Relaxed structures: Im-3m Fe(110) on Im-3m W(100)

7 cells of Fe(110) on 4 of W(100), with [3-3-1] along [001]; the film is strained by +3.9% and −4.8% in the plane and +0.5% along its normal. The learned potential PET-MAD placed the film on the substrate, for up to three pairs of terminations. DFT then relaxed up to 6 Å on each side of the interface, with the rest of the substrate held and the rest of the film rigid, and the same atoms of each slab alone.

The interface (Fe42W32), relaxed in r2SCAN+rVV10:
74
Lattice="-6.3177 0 0 -3.1589 -6.3177 0 0 0 38.4" pbc="T T F"
W -7.891 -4.739 7.606
W -4.732 -4.739 7.606
W -4.732 -1.58 7.606
W -1.573 -1.58 7.606
W -6.315 -3.158 9.001
W -3.156 -3.158 9.001
W -6.315 0.001 9.001
W -3.156 0.001 9.001
W -7.897 -4.738 10.652
W -4.738 -4.738 10.652
W -4.738 -1.579 10.652
W -1.579 -1.579 10.652
W -6.318 -3.159 12.195
W -3.159 -3.159 12.195
W -3.159 0 12.195
W 0 0 12.195
W -7.898 -4.737 13.79
W -4.737 -4.737 13.79
W -4.74 -1.579 13.79
W -1.578 -1.579 13.79
W -3.158 -6.316 15.338
W -6.322 -3.163 15.357
W -3.155 -3.152 15.359
W -3.158 0 15.361
W -4.715 -4.742 16.932
W -4.763 -1.571 16.933
W -7.902 -4.731 16.971
W -1.571 -1.585 16.969
W -3.161 -6.304 18.452
W -6.213 -3.306 18.524
W -3.274 -3.005 18.53
W -3.143 -0.01 18.518
Fe -4.356 -5.815 20.602
Fe -6.578 -4.938 20.61
Fe -2.478 -4.131 20.614
Fe -7.058 -2.202 20.607
Fe -2.957 -1.394 20.62
Fe -5.174 -0.522 20.609
Fe -4.764 -3.169 20.653
Fe -3.186 -0.007 22.648
Fe -8.605 -5.423 22.656
Fe -4.538 -4.53 22.673
Fe -6.795 -3.613 22.652
Fe -2.737 -2.722 22.655
Fe -4.995 -1.804 22.674
Fe -0.929 -0.913 22.655
Fe -4.316 -5.878 24.701
Fe -6.572 -4.973 24.694
Fe -2.509 -4.07 24.698
Fe -4.767 -3.167 24.703
Fe -7.024 -2.265 24.697
Fe -2.962 -1.361 24.694
Fe -5.217 -0.456 24.701
Fe -8.602 -5.424 26.745
Fe -4.541 -4.521 26.745
Fe -6.797 -3.619 26.745
Fe -2.736 -2.716 26.745
Fe -4.992 -1.813 26.745
Fe -0.931 -0.911 26.745
Fe -3.187 -0.009 26.745
Fe -4.315 -5.875 28.774
Fe -6.571 -4.972 28.774
Fe -2.51 -4.07 28.774
Fe -4.766 -3.167 28.774
Fe -7.023 -2.265 28.774
Fe -2.961 -1.362 28.774
Fe -5.218 -0.46 28.774
Fe -8.602 -5.424 30.803
Fe -4.541 -4.521 30.803
Fe -6.797 -3.619 30.803
Fe -2.736 -2.716 30.803
Fe -4.992 -1.813 30.803
Fe -0.931 -0.911 30.803
Fe -3.187 -0.009 30.803

The strained slab of Im-3m Fe(110) alone (Fe42), relaxed in r2SCAN+rVV10:
42
Lattice="-6.3177 0 0 -3.1589 -6.3177 0 0 0 24" pbc="T T F"
Fe -4.313 -5.875 6.926
Fe -6.57 -4.973 6.926
Fe -2.508 -4.07 6.926
Fe -4.765 -3.168 6.926
Fe -7.021 -2.265 6.926
Fe -2.96 -1.363 6.926
Fe -5.216 -0.46 6.926
Fe -8.601 -5.424 8.939
Fe -4.539 -4.522 8.939
Fe -6.795 -3.619 8.939
Fe -2.734 -2.717 8.939
Fe -4.99 -1.814 8.939
Fe -0.929 -0.911 8.939
Fe -3.185 -0.009 8.939
Fe -4.314 -5.875 10.977
Fe -6.57 -4.973 10.977
Fe -2.508 -4.07 10.977
Fe -4.765 -3.168 10.977
Fe -7.021 -2.265 10.977
Fe -2.96 -1.363 10.977
Fe -5.216 -0.46 10.977
Fe -8.601 -5.424 13.014
Fe -4.539 -4.522 13.014
Fe -6.795 -3.619 13.014
Fe -2.734 -2.717 13.014
Fe -4.99 -1.814 13.014
Fe -0.929 -0.911 13.014
Fe -3.185 -0.009 13.014
Fe -4.313 -5.875 15.043
Fe -6.57 -4.973 15.043
Fe -2.508 -4.07 15.043
Fe -4.765 -3.168 15.043
Fe -7.021 -2.265 15.043
Fe -2.96 -1.363 15.043
Fe -5.216 -0.46 15.043
Fe -8.601 -5.424 17.071
Fe -4.539 -4.522 17.071
Fe -6.795 -3.619 17.071
Fe -2.734 -2.717 17.071
Fe -4.99 -1.814 17.071
Fe -0.929 -0.911 17.071
Fe -3.185 -0.009 17.071
